Relaxed structures from a DFT study of S at the Σ9 (114)[1-10] symmetric tilt grain boundary in fcc Ir

They can include metastable forms and reference structures, such as a clean host or a free molecule. Learned potentials proposed many of the starting structures, and made any amorphous part.

A periodic cell (199 Ir and 1 S atoms), relaxed in r2SCAN with the first 36 atoms held:
200
Lattice="10.8752 0 0 5.4376 11.5349 0 0 0 23.2829" pbc="T T T"
Ir 4.758 9.458 0.509
Ir 7.477 9.458 0.509
Ir 10.196 9.458 0.509
Ir 12.914 9.458 0.509
Ir 3.399 4.571 0.567
Ir 6.117 4.571 0.567
Ir 8.836 4.571 0.567
Ir 11.555 4.571 0.567
Ir 0.68 0.226 0.78
Ir 3.399 0.226 0.78
Ir 6.117 0.226 0.78
Ir 8.836 0.226 0.78
Ir 6.117 7.232 1.702
Ir 8.836 7.232 1.702
Ir 11.555 7.232 1.702
Ir 14.274 7.232 1.702
Ir 2.039 2.496 1.785
Ir 4.758 2.496 1.785
Ir 7.477 2.496 1.785
Ir 10.196 2.496 1.785
Ir 4.758 4.405 21.476
Ir 7.477 4.405 21.476
Ir 10.196 4.405 21.476
Ir 12.914 4.405 21.476
Ir 6.117 8.802 21.663
Ir 8.836 8.802 21.663
Ir 11.555 8.802 21.663
Ir 14.274 8.802 21.663
Ir 2.039 1.825 22.407
Ir 4.758 1.825 22.407
Ir 7.477 1.825 22.407
Ir 10.196 1.825 22.407
Ir 4.758 6.691 22.827
Ir 7.477 6.691 22.827
Ir 10.196 6.691 22.827
Ir 12.914 6.691 22.827
Ir 6.118 9.687 2.725
Ir 8.836 9.688 2.724
Ir 11.556 9.689 2.724
Ir 14.275 9.688 2.725
Ir 4.759 5.179 2.882
Ir 7.477 5.181 2.881
Ir 10.197 5.179 2.88
Ir 12.914 5.179 2.881
Ir 0.679 0.71 3.386
Ir 3.392 0.71 3.391
Ir 6.116 0.711 3.389
Ir 8.841 0.71 3.391
Ir 4.758 7.755 3.962
Ir 7.477 7.755 3.962
Ir 10.196 7.756 3.959
Ir 12.915 7.757 3.959
Ir 3.399 3.261 4.184
Ir 6.119 3.262 4.183
Ir 8.838 3.261 4.184
Ir 11.556 3.26 4.186
Ir 7.476 10.368 4.893
Ir 10.196 10.369 4.891
Ir 12.915 10.369 4.89
Ir 15.635 10.368 4.893
Ir 3.397 5.825 5.203
Ir 6.117 5.828 5.205
Ir 8.839 5.825 5.202
Ir 11.556 5.824 5.201
Ir 2.036 1.355 5.633
Ir 4.751 1.355 5.633
Ir 7.485 1.354 5.634
Ir 10.201 1.354 5.634
Ir 6.118 8.424 6.212
Ir 8.837 8.428 6.208
Ir 11.556 8.425 6.204
Ir 14.275 8.428 6.208
Ir 2.034 3.877 6.465
Ir 4.755 3.879 6.46
Ir 7.479 3.879 6.46
Ir 10.2 3.878 6.465
Ir 8.837 10.954 7.141
Ir 11.556 10.953 7.141
Ir 14.276 10.954 7.141
Ir 6.119 10.954 7.153
Ir 4.748 6.497 7.49
Ir 7.488 6.496 7.489
Ir 10.199 6.498 7.485
Ir 12.912 6.498 7.485
Ir 3.386 1.935 7.917
Ir 6.117 1.93 7.903
Ir 8.849 1.936 7.916
Ir 11.555 1.929 7.965
Ir 4.758 9.025 8.521
Ir 7.477 9.025 8.521
Ir 10.199 9.022 8.508
Ir 12.912 9.021 8.508
Ir 3.39 4.553 8.639
Ir 6.117 4.564 8.633
Ir 8.844 4.553 8.64
Ir 11.555 4.547 8.655
Ir 4.759 0.071 9.443
Ir 7.481 0.07 9.444
Ir 2.043 0.071 9.467
Ir 10.195 0.071 9.467
Ir 3.398 7.096 9.815
Ir 6.118 7.095 9.819
Ir 8.838 7.096 9.814
Ir 11.556 7.108 9.818
Ir 4.765 2.725 10.003
Ir 7.47 2.724 10.003
Ir 2.039 2.728 10.09
Ir 10.197 2.726 10.09
Ir 8.855 9.633 10.768
Ir 14.259 9.633 10.768
Ir 6.119 9.654 10.763
Ir 11.557 9.672 10.761
Ir 3.392 4.833 11.188
Ir 6.118 4.844 11.186
Ir 8.844 4.834 11.188
Ir 11.556 4.849 11.195
Ir 3.521 2.115 12.141
Ir 8.714 2.124 12.143
Ir 6.117 2.054 12.155
Ir 4.76 6.987 12.188
Ir 7.475 6.985 12.188
Ir 10.192 6.972 12.202
Ir 12.918 6.971 12.203
S 11.558 1.464 12.352
Ir 7.573 11.262 12.4
Ir 10.206 11.283 12.396
Ir 12.908 11.284 12.396
Ir 15.539 11.265 12.4
Ir 4.756 4.314 13.348
Ir 7.48 4.316 13.348
Ir 10.194 4.39 13.35
Ir 12.917 4.391 13.351
Ir 11.556 9.037 13.445
Ir 6.118 9.025 13.47
Ir 8.847 9.017 13.468
Ir 14.265 9.017 13.469
Ir 2.041 1.879 14.267
Ir 10.194 1.878 14.267
Ir 4.755 1.858 14.376
Ir 7.479 1.857 14.376
Ir 3.413 6.38 14.533
Ir 6.117 6.367 14.515
Ir 8.823 6.38 14.533
Ir 11.555 6.381 14.532
Ir 7.476 10.822 15.029
Ir 10.199 10.832 15.022
Ir 12.912 10.833 15.022
Ir 15.636 10.822 15.028
Ir 3.394 3.782 15.599
Ir 6.118 3.78 15.605
Ir 8.84 3.781 15.599
Ir 11.555 3.781 15.578
Ir 4.754 8.281 15.826
Ir 7.481 8.281 15.825
Ir 10.198 8.279 15.834
Ir 12.912 8.28 15.833
Ir 0.68 1.175 16.498
Ir 3.39 1.171 16.512
Ir 6.117 1.16 16.538
Ir 8.845 1.171 16.513
Ir 4.76 5.708 16.844
Ir 7.476 5.709 16.844
Ir 10.197 5.702 16.842
Ir 12.914 5.702 16.842
Ir 6.118 10.189 17.265
Ir 8.832 10.186 17.268
Ir 11.556 10.177 17.264
Ir 14.279 10.185 17.267
Ir 2.037 3.102 17.841
Ir 10.198 3.102 17.842
Ir 4.758 3.101 17.85
Ir 7.478 3.1 17.85
Ir 6.117 7.65 18.102
Ir 11.555 7.649 18.107
Ir 14.272 7.65 18.106
Ir 8.838 7.65 18.107
Ir 2.034 0.574 18.766
Ir 4.75 0.572 18.769
Ir 7.485 0.572 18.769
Ir 10.201 0.574 18.765
Ir 3.399 5.021 19.127
Ir 6.118 5.021 19.128
Ir 8.836 5.021 19.127
Ir 11.555 5.019 19.126
Ir 4.758 9.586 19.544
Ir 7.476 9.585 19.545
Ir 10.195 9.586 19.543
Ir 12.915 9.586 19.543
Ir 3.396 2.495 20.157
Ir 6.116 2.494 20.158
Ir 8.837 2.494 20.157
Ir 11.554 2.493 20.157
Ir 4.758 6.958 20.279
Ir 7.477 6.958 20.279
Ir 10.195 6.956 20.28
Ir 12.914 6.956 20.28
Ir 6.118 11.441 21.081
Ir 8.834 11.443 21.073
Ir 11.555 11.444 21.066
Ir 14.276 11.443 21.073

A periodic cell (199 Ir and 1 S atoms), relaxed in r2SCAN with the first 36 atoms held:
200
Lattice="10.8752 0 0 5.4376 11.5349 0 0 0 23.2829" pbc="T T T"
Ir 4.758 9.458 0.509
Ir 7.477 9.458 0.509
Ir 10.196 9.458 0.509
Ir 12.914 9.458 0.509
Ir 3.399 4.571 0.567
Ir 6.117 4.571 0.567
Ir 8.836 4.571 0.567
Ir 11.555 4.571 0.567
Ir 0.68 0.226 0.78
Ir 3.399 0.226 0.78
Ir 6.117 0.226 0.78
Ir 8.836 0.226 0.78
Ir 6.117 7.232 1.702
Ir 8.836 7.232 1.702
Ir 11.555 7.232 1.702
Ir 14.274 7.232 1.702
Ir 2.039 2.496 1.785
Ir 4.758 2.496 1.785
Ir 7.477 2.496 1.785
Ir 10.196 2.496 1.785
Ir 4.758 4.405 21.476
Ir 7.477 4.405 21.476
Ir 10.196 4.405 21.476
Ir 12.914 4.405 21.476
Ir 6.117 8.802 21.663
Ir 8.836 8.802 21.663
Ir 11.555 8.802 21.663
Ir 14.274 8.802 21.663
Ir 2.039 1.825 22.407
Ir 4.758 1.825 22.407
Ir 7.477 1.825 22.407
Ir 10.196 1.825 22.407
Ir 4.758 6.691 22.827
Ir 7.477 6.691 22.827
Ir 10.196 6.691 22.827
Ir 12.914 6.691 22.827
Ir 6.117 9.691 2.72
Ir 8.838 9.69 2.72
Ir 11.558 9.692 2.718
Ir 14.272 9.693 2.717
Ir 4.757 5.185 2.883
Ir 7.477 5.188 2.881
Ir 10.197 5.185 2.882
Ir 12.915 5.183 2.885
Ir 0.684 0.717 3.383
Ir 3.393 0.717 3.384
Ir 6.108 0.718 3.397
Ir 8.845 0.719 3.398
Ir 4.755 7.764 3.958
Ir 7.477 7.769 3.96
Ir 10.199 7.763 3.958
Ir 12.915 7.762 3.96
Ir 3.397 3.268 4.189
Ir 6.118 3.272 4.178
Ir 8.838 3.272 4.178
Ir 11.558 3.268 4.19
Ir 7.478 10.374 4.886
Ir 10.199 10.37 4.88
Ir 12.915 10.376 4.885
Ir 15.631 10.37 4.88
Ir 3.396 5.831 5.206
Ir 6.115 5.834 5.199
Ir 8.84 5.835 5.199
Ir 11.559 5.832 5.206
Ir 2.041 1.362 5.633
Ir 4.76 1.359 5.629
Ir 7.478 1.371 5.603
Ir 10.197 1.36 5.632
Ir 6.106 8.428 6.213
Ir 8.849 8.428 6.213
Ir 11.56 8.438 6.21
Ir 14.271 8.439 6.21
Ir 2.039 3.884 6.505
Ir 4.746 3.887 6.474
Ir 7.477 3.892 6.457
Ir 10.208 3.888 6.475
Ir 6.115 10.962 7.116
Ir 8.841 10.962 7.116
Ir 11.556 10.968 7.129
Ir 14.276 10.968 7.129
Ir 4.758 6.51 7.482
Ir 7.477 6.504 7.465
Ir 10.197 6.508 7.481
Ir 12.915 6.508 7.492
Ir 3.408 1.976 7.926
Ir 6.123 1.951 7.885
Ir 8.831 1.95 7.885
Ir 11.55 1.978 7.931
Ir 4.756 9.044 8.517
Ir 7.477 9.003 8.506
Ir 10.198 9.045 8.517
Ir 12.915 9.045 8.514
Ir 6.12 4.583 8.632
Ir 8.834 4.583 8.633
Ir 3.386 4.577 8.67
Ir 11.569 4.576 8.671
Ir 4.774 0.095 9.428
Ir 7.48 0.081 9.43
Ir 10.185 0.094 9.429
Ir 7.48 11.517 9.357
Ir 3.397 7.133 9.824
Ir 6.113 7.12 9.821
Ir 8.841 7.12 9.82
Ir 11.558 7.133 9.824
Ir 7.477 2.727 10.023
Ir 4.844 2.754 10.001
Ir 10.109 2.754 10.002
S 2.038 1.919 10.388
Ir 6.112 9.68 10.78
Ir 8.846 9.68 10.78
Ir 11.56 9.703 10.772
Ir 14.272 9.702 10.773
Ir 3.405 4.889 11.176
Ir 6.125 4.862 11.186
Ir 8.83 4.863 11.186
Ir 11.549 4.891 11.177
Ir 3.436 2.19 12.129
Ir 11.517 2.189 12.129
Ir 6.108 2.082 12.158
Ir 8.845 2.082 12.158
Ir 4.763 6.992 12.209
Ir 7.477 7.008 12.203
Ir 10.192 6.993 12.209
Ir 12.914 6.965 12.207
Ir 10.194 11.309 12.408
Ir 12.916 11.325 12.408
Ir 15.638 11.309 12.408
Ir 7.479 11.268 12.493
Ir 2.04 4.318 13.322
Ir 4.762 4.315 13.34
Ir 7.478 4.312 13.347
Ir 10.193 4.315 13.34
Ir 6.111 9.042 13.441
Ir 8.844 9.041 13.441
Ir 11.561 9.053 13.447
Ir 14.27 9.052 13.449
Ir 2.039 1.835 14.357
Ir 4.754 1.836 14.353
Ir 7.477 1.844 14.367
Ir 10.198 1.836 14.353
Ir 3.4 6.357 14.52
Ir 6.122 6.361 14.521
Ir 8.833 6.362 14.522
Ir 11.555 6.356 14.521
Ir 7.478 10.825 15.047
Ir 10.198 10.829 15.032
Ir 12.915 10.827 15.026
Ir 15.632 10.828 15.032
Ir 3.398 3.772 15.594
Ir 6.117 3.768 15.602
Ir 8.836 3.768 15.602
Ir 11.555 3.772 15.594
Ir 4.756 8.273 15.824
Ir 7.477 8.273 15.834
Ir 10.198 8.273 15.824
Ir 12.914 8.27 15.822
Ir 0.68 1.165 16.528
Ir 3.398 1.165 16.528
Ir 6.116 1.162 16.535
Ir 8.837 1.162 16.536
Ir 4.758 5.696 16.842
Ir 7.478 5.694 16.84
Ir 10.196 5.697 16.842
Ir 12.915 5.696 16.841
Ir 6.117 10.172 17.269
Ir 8.838 10.173 17.269
Ir 11.555 10.172 17.266
Ir 14.274 10.172 17.266
Ir 2.039 3.099 17.85
Ir 4.756 3.098 17.85
Ir 7.477 3.096 17.853
Ir 10.198 3.097 17.851
Ir 6.116 7.642 18.101
Ir 8.836 7.642 18.101
Ir 11.555 7.641 18.101
Ir 14.273 7.641 18.101
Ir 2.039 0.567 18.781
Ir 4.756 0.566 18.778
Ir 7.477 0.566 18.782
Ir 10.198 0.566 18.777
Ir 3.399 5.017 19.13
Ir 6.117 5.017 19.131
Ir 8.836 5.017 19.131
Ir 11.554 5.017 19.13
Ir 4.756 9.581 19.547
Ir 7.477 9.58 19.545
Ir 10.197 9.581 19.547
Ir 12.914 9.581 19.544
Ir 3.397 2.491 20.16
Ir 6.116 2.492 20.16
Ir 8.836 2.491 20.16
Ir 11.555 2.491 20.16
Ir 4.756 6.956 20.278
Ir 7.476 6.957 20.278
Ir 10.196 6.957 20.278
Ir 12.914 6.956 20.278
Ir 6.118 11.439 21.083
Ir 8.835 11.438 21.082
Ir 11.556 11.438 21.082
Ir 14.274 11.438 21.082

A periodic cell (199 Ir and 1 S atoms), relaxed in r2SCAN with the first 36 atoms held:
200
Lattice="10.8752 0 0 5.4376 11.5349 0 0 0 23.2829" pbc="T T T"
Ir 4.758 9.458 0.509
Ir 7.477 9.458 0.509
Ir 10.196 9.458 0.509
Ir 12.914 9.458 0.509
Ir 3.399 4.571 0.567
Ir 6.117 4.571 0.567
Ir 8.836 4.571 0.567
Ir 11.555 4.571 0.567
Ir 0.68 0.226 0.78
Ir 3.399 0.226 0.78
Ir 6.117 0.226 0.78
Ir 8.836 0.226 0.78
Ir 6.117 7.232 1.702
Ir 8.836 7.232 1.702
Ir 11.555 7.232 1.702
Ir 14.274 7.232 1.702
Ir 2.039 2.496 1.785
Ir 4.758 2.496 1.785
Ir 7.477 2.496 1.785
Ir 10.196 2.496 1.785
Ir 4.758 4.405 21.476
Ir 7.477 4.405 21.476
Ir 10.196 4.405 21.476
Ir 12.914 4.405 21.476
Ir 6.117 8.802 21.663
Ir 8.836 8.802 21.663
Ir 11.555 8.802 21.663
Ir 14.274 8.802 21.663
Ir 2.039 1.825 22.407
Ir 4.758 1.825 22.407
Ir 7.477 1.825 22.407
Ir 10.196 1.825 22.407
Ir 4.758 6.691 22.827
Ir 7.477 6.691 22.827
Ir 10.196 6.691 22.827
Ir 12.914 6.691 22.827
Ir 6.119 9.692 2.72
Ir 8.838 9.693 2.72
Ir 11.556 9.692 2.722
Ir 14.274 9.694 2.72
Ir 4.76 5.186 2.876
Ir 7.476 5.187 2.877
Ir 10.196 5.185 2.877
Ir 12.916 5.186 2.878
Ir 0.679 0.715 3.382
Ir 3.398 0.714 3.382
Ir 6.117 0.714 3.384
Ir 8.836 0.714 3.382
Ir 4.752 7.77 3.965
Ir 7.484 7.769 3.965
Ir 10.198 7.763 3.957
Ir 12.913 7.762 3.956
Ir 3.401 3.268 4.177
Ir 6.119 3.269 4.175
Ir 8.836 3.268 4.177
Ir 11.556 3.268 4.174
Ir 7.476 10.378 4.884
Ir 10.198 10.377 4.89
Ir 12.914 10.378 4.89
Ir 15.635 10.378 4.884
Ir 3.4 5.83 5.192
Ir 6.118 5.836 5.198
Ir 8.837 5.83 5.192
Ir 11.556 5.833 5.201
Ir 2.037 1.363 5.613
Ir 4.758 1.364 5.617
Ir 7.479 1.364 5.617
Ir 10.201 1.362 5.613
Ir 6.118 8.434 6.199
Ir 8.832 8.438 6.201
Ir 11.556 8.438 6.206
Ir 14.28 8.438 6.2
Ir 10.195 3.89 6.45
Ir 2.04 3.89 6.45
Ir 4.761 3.887 6.458
Ir 7.473 3.887 6.457
Ir 6.119 10.97 7.138
Ir 8.836 10.972 7.137
Ir 14.276 10.973 7.136
Ir 11.556 10.944 7.15
Ir 4.761 6.513 7.478
Ir 7.477 6.514 7.478
Ir 10.197 6.515 7.482
Ir 12.915 6.515 7.482
Ir 6.118 1.949 7.895
Ir 3.391 1.967 7.881
Ir 8.845 1.967 7.881
Ir 11.556 1.966 7.898
Ir 4.755 9.04 8.505
Ir 7.482 9.04 8.505
Ir 10.191 9.02 8.499
Ir 12.923 9.02 8.498
Ir 3.401 4.573 8.63
Ir 6.118 4.577 8.637
Ir 8.834 4.573 8.63
Ir 11.555 4.574 8.637
Ir 2.047 0.087 9.434
Ir 4.726 0.094 9.431
Ir 7.515 0.094 9.432
Ir 10.194 0.088 9.435
Ir 3.386 7.128 9.819
Ir 6.118 7.114 9.813
Ir 8.851 7.126 9.817
Ir 11.556 7.071 9.786
Ir 2.041 2.728 10.014
Ir 4.758 2.734 10.015
Ir 7.479 2.735 10.015
Ir 10.196 2.728 10.014
Ir 8.755 9.64 10.78
Ir 14.36 9.641 10.78
Ir 6.119 9.708 10.769
S 11.558 10.416 10.872
Ir 11.555 4.843 11.199
Ir 3.396 4.85 11.185
Ir 6.118 4.853 11.191
Ir 8.841 4.851 11.186
Ir 11.556 2.094 12.154
Ir 3.392 2.162 12.166
Ir 6.117 2.156 12.176
Ir 8.844 2.165 12.167
Ir 4.75 6.99 12.189
Ir 7.486 6.992 12.188
Ir 10.206 7.01 12.174
Ir 12.905 7.006 12.174
Ir 7.476 11.333 12.411
Ir 10.147 11.335 12.428
Ir 12.968 11.338 12.426
Ir 15.639 11.333 12.411
Ir 2.042 4.304 13.354
Ir 4.756 4.317 13.353
Ir 7.48 4.318 13.353
Ir 10.195 4.303 13.354
Ir 8.857 9.052 13.422
Ir 14.254 9.051 13.423
Ir 6.118 9.035 13.466
Ir 11.555 8.95 13.609
Ir 2.038 1.835 14.367
Ir 4.759 1.837 14.369
Ir 7.475 1.838 14.369
Ir 10.197 1.835 14.367
Ir 3.4 6.363 14.518
Ir 6.118 6.368 14.511
Ir 8.836 6.363 14.518
Ir 11.555 6.358 14.505
Ir 7.478 10.825 15.032
Ir 10.196 10.822 15.037
Ir 12.916 10.823 15.036
Ir 15.633 10.825 15.031
Ir 3.398 3.764 15.607
Ir 6.117 3.776 15.607
Ir 8.836 3.765 15.608
Ir 11.555 3.769 15.604
Ir 4.76 8.271 15.827
Ir 7.475 8.271 15.827
Ir 10.188 8.265 15.851
Ir 12.922 8.266 15.852
Ir 0.679 1.154 16.541
Ir 3.396 1.162 16.542
Ir 6.117 1.156 16.541
Ir 8.838 1.163 16.542
Ir 4.758 5.696 16.84
Ir 7.477 5.695 16.841
Ir 10.196 5.693 16.844
Ir 12.915 5.693 16.844
Ir 6.118 10.169 17.268
Ir 8.837 10.17 17.269
Ir 11.556 10.173 17.284
Ir 14.275 10.17 17.269
Ir 2.037 3.096 17.856
Ir 4.759 3.095 17.857
Ir 7.477 3.095 17.857
Ir 10.198 3.095 17.856
Ir 6.117 7.64 18.103
Ir 8.835 7.639 18.105
Ir 11.554 7.638 18.112
Ir 14.273 7.639 18.105
Ir 2.039 0.563 18.786
Ir 4.757 0.566 18.785
Ir 7.478 0.566 18.785
Ir 10.195 0.563 18.785
Ir 3.399 5.02 19.127
Ir 6.117 5.019 19.126
Ir 8.836 5.019 19.128
Ir 11.555 5.016 19.134
Ir 4.758 9.578 19.545
Ir 7.477 9.578 19.546
Ir 10.194 9.581 19.549
Ir 12.916 9.581 19.549
Ir 3.397 2.492 20.163
Ir 6.116 2.492 20.164
Ir 8.835 2.491 20.163
Ir 11.554 2.492 20.164
Ir 4.76 6.952 20.283
Ir 7.474 6.952 20.284
Ir 10.193 6.955 20.282
Ir 12.915 6.955 20.282
Ir 6.117 11.437 21.084
Ir 8.836 11.436 21.085
Ir 11.555 11.437 21.087
Ir 14.274 11.436 21.085

A periodic cell (200 Ir and 1 S atoms), relaxed in r2SCAN with the first 36 atoms held:
201
Lattice="10.8752 0 0 5.4376 11.5349 0 0 0 23.2829" pbc="T T T"
Ir 4.758 9.458 0.509
Ir 7.477 9.458 0.509
Ir 10.196 9.458 0.509
Ir 12.914 9.458 0.509
Ir 3.399 4.571 0.567
Ir 6.117 4.571 0.567
Ir 8.836 4.571 0.567
Ir 11.555 4.571 0.567
Ir 0.68 0.226 0.78
Ir 3.399 0.226 0.78
Ir 6.117 0.226 0.78
Ir 8.836 0.226 0.78
Ir 6.117 7.232 1.702
Ir 8.836 7.232 1.702
Ir 11.555 7.232 1.702
Ir 14.274 7.232 1.702
Ir 2.039 2.496 1.785
Ir 4.758 2.496 1.785
Ir 7.477 2.496 1.785
Ir 10.196 2.496 1.785
Ir 4.758 4.405 21.476
Ir 7.477 4.405 21.476
Ir 10.196 4.405 21.476
Ir 12.914 4.405 21.476
Ir 6.117 8.802 21.663
Ir 8.836 8.802 21.663
Ir 11.555 8.802 21.663
Ir 14.274 8.802 21.663
Ir 2.039 1.825 22.407
Ir 4.758 1.825 22.407
Ir 7.477 1.825 22.407
Ir 10.196 1.825 22.407
Ir 4.758 6.691 22.827
Ir 7.477 6.691 22.827
Ir 10.196 6.691 22.827
Ir 12.914 6.691 22.827
Ir 6.118 9.705 2.703
Ir 8.835 9.704 2.707
Ir 11.556 9.706 2.709
Ir 14.276 9.704 2.707
Ir 4.763 5.195 2.868
Ir 7.473 5.196 2.868
Ir 10.194 5.204 2.875
Ir 12.917 5.204 2.875
Ir 0.679 0.725 3.374
Ir 3.399 0.724 3.373
Ir 6.116 0.726 3.372
Ir 8.835 0.724 3.372
Ir 10.196 7.789 3.95
Ir 12.916 7.788 3.95
Ir 4.759 7.788 3.953
Ir 7.477 7.789 3.953
Ir 3.399 3.285 4.158
Ir 6.118 3.287 4.163
Ir 8.837 3.285 4.158
Ir 11.556 3.284 4.153
Ir 7.473 10.388 4.867
Ir 10.194 10.393 4.87
Ir 12.918 10.393 4.87
Ir 15.639 10.388 4.867
Ir 3.403 5.863 5.181
Ir 6.117 5.866 5.198
Ir 8.833 5.862 5.181
Ir 11.555 5.864 5.179
Ir 2.038 1.383 5.591
Ir 4.758 1.39 5.586
Ir 7.479 1.39 5.586
Ir 10.199 1.382 5.592
Ir 6.118 8.454 6.203
Ir 8.835 8.457 6.198
Ir 11.556 8.463 6.2
Ir 14.277 8.457 6.197
Ir 2.038 3.919 6.42
Ir 4.755 3.925 6.433
Ir 7.479 3.925 6.433
Ir 10.196 3.919 6.42
Ir 6.119 10.979 7.105
Ir 8.825 10.994 7.096
Ir 11.556 10.995 7.096
Ir 14.288 10.995 7.096
Ir 4.756 6.539 7.485
Ir 7.48 6.539 7.485
Ir 10.19 6.525 7.451
Ir 12.922 6.527 7.452
Ir 3.38 2.019 7.836
Ir 6.118 2.007 7.841
Ir 8.854 2.02 7.836
Ir 11.555 1.974 7.86
Ir 4.758 9.066 8.513
Ir 7.478 9.066 8.513
Ir 10.192 9.075 8.495
Ir 12.919 9.076 8.494
Ir 3.4 4.6 8.622
Ir 6.117 4.601 8.624
Ir 8.834 4.6 8.623
Ir 11.555 4.568 8.6
Ir 4.711 0.207 9.27
Ir 7.528 0.206 9.27
Ir 2.037 0.138 9.373
Ir 10.203 0.139 9.373
Ir 11.557 6.984 9.668
Ir 3.418 7.162 9.85
Ir 6.117 7.173 9.866
Ir 8.818 7.162 9.851
Ir 2.043 2.729 9.996
Ir 4.764 2.738 9.993
Ir 7.472 2.738 9.994
Ir 10.193 2.731 9.996
Ir 6.119 9.793 10.743
Ir 8.845 9.838 10.736
Ir 14.268 9.838 10.736
Ir 11.557 10.173 10.691
Ir 11.556 4.74 11.191
Ir 3.415 4.795 11.181
Ir 6.118 4.825 11.182
Ir 8.821 4.796 11.181
S 11.557 8.21 11.546
Ir 3.4 2.14 12.159
Ir 6.118 2.133 12.158
Ir 8.837 2.141 12.16
Ir 11.556 2.123 12.161
Ir 4.792 6.942 12.223
Ir 7.444 6.942 12.226
Ir 10.067 6.805 12.31
Ir 13.044 6.802 12.309
Ir 7.469 11.332 12.454
Ir 15.645 11.332 12.454
Ir 10.152 11.367 12.517
Ir 12.962 11.367 12.516
Ir 2.047 4.266 13.37
Ir 4.768 4.292 13.366
Ir 7.469 4.292 13.366
Ir 10.19 4.265 13.37
Ir 6.117 9.016 13.414
Ir 8.813 9.066 13.407
Ir 14.297 9.065 13.409
Ir 11.554 9.014 13.696
Ir 2.039 1.802 14.373
Ir 4.761 1.819 14.376
Ir 7.474 1.819 14.376
Ir 10.195 1.802 14.373
Ir 3.415 6.314 14.582
Ir 6.118 6.335 14.556
Ir 8.822 6.313 14.582
Ir 11.555 6.282 14.609
Ir 7.471 10.792 15.045
Ir 15.641 10.791 15.044
Ir 10.181 10.806 15.069
Ir 12.93 10.805 15.068
Ir 3.401 3.739 15.623
Ir 8.833 3.74 15.623
Ir 11.555 3.736 15.617
Ir 6.117 3.751 15.621
Ir 4.759 8.248 15.846
Ir 7.476 8.248 15.846
Ir 10.184 8.239 15.879
Ir 12.925 8.24 15.879
Ir 0.68 1.135 16.55
Ir 3.396 1.149 16.555
Ir 8.838 1.15 16.555
Ir 6.117 1.151 16.558
Ir 4.762 5.672 16.872
Ir 7.473 5.672 16.872
Ir 10.191 5.668 16.878
Ir 12.92 5.667 16.878
Ir 6.117 10.147 17.279
Ir 8.831 10.156 17.285
Ir 11.555 10.161 17.295
Ir 14.279 10.156 17.284
Ir 2.036 3.082 17.869
Ir 4.758 3.081 17.869
Ir 7.476 3.081 17.869
Ir 10.198 3.082 17.869
Ir 6.117 7.622 18.118
Ir 8.831 7.624 18.123
Ir 11.554 7.624 18.123
Ir 14.278 7.624 18.122
Ir 2.039 0.553 18.794
Ir 4.757 0.555 18.796
Ir 7.477 0.554 18.795
Ir 10.195 0.553 18.793
Ir 3.4 5.006 19.145
Ir 8.834 5.006 19.144
Ir 11.555 5.005 19.15
Ir 6.117 4.997 19.158
Ir 4.759 9.57 19.554
Ir 7.476 9.57 19.554
Ir 10.194 9.574 19.557
Ir 12.916 9.574 19.557
Ir 3.397 2.485 20.168
Ir 6.116 2.482 20.171
Ir 8.836 2.484 20.169
Ir 11.554 2.485 20.169
Ir 4.761 6.945 20.292
Ir 7.472 6.944 20.293
Ir 10.192 6.95 20.289
Ir 12.916 6.95 20.288
Ir 6.117 11.433 21.091
Ir 8.835 11.432 21.092
Ir 11.555 11.432 21.096
Ir 14.274 11.432 21.092
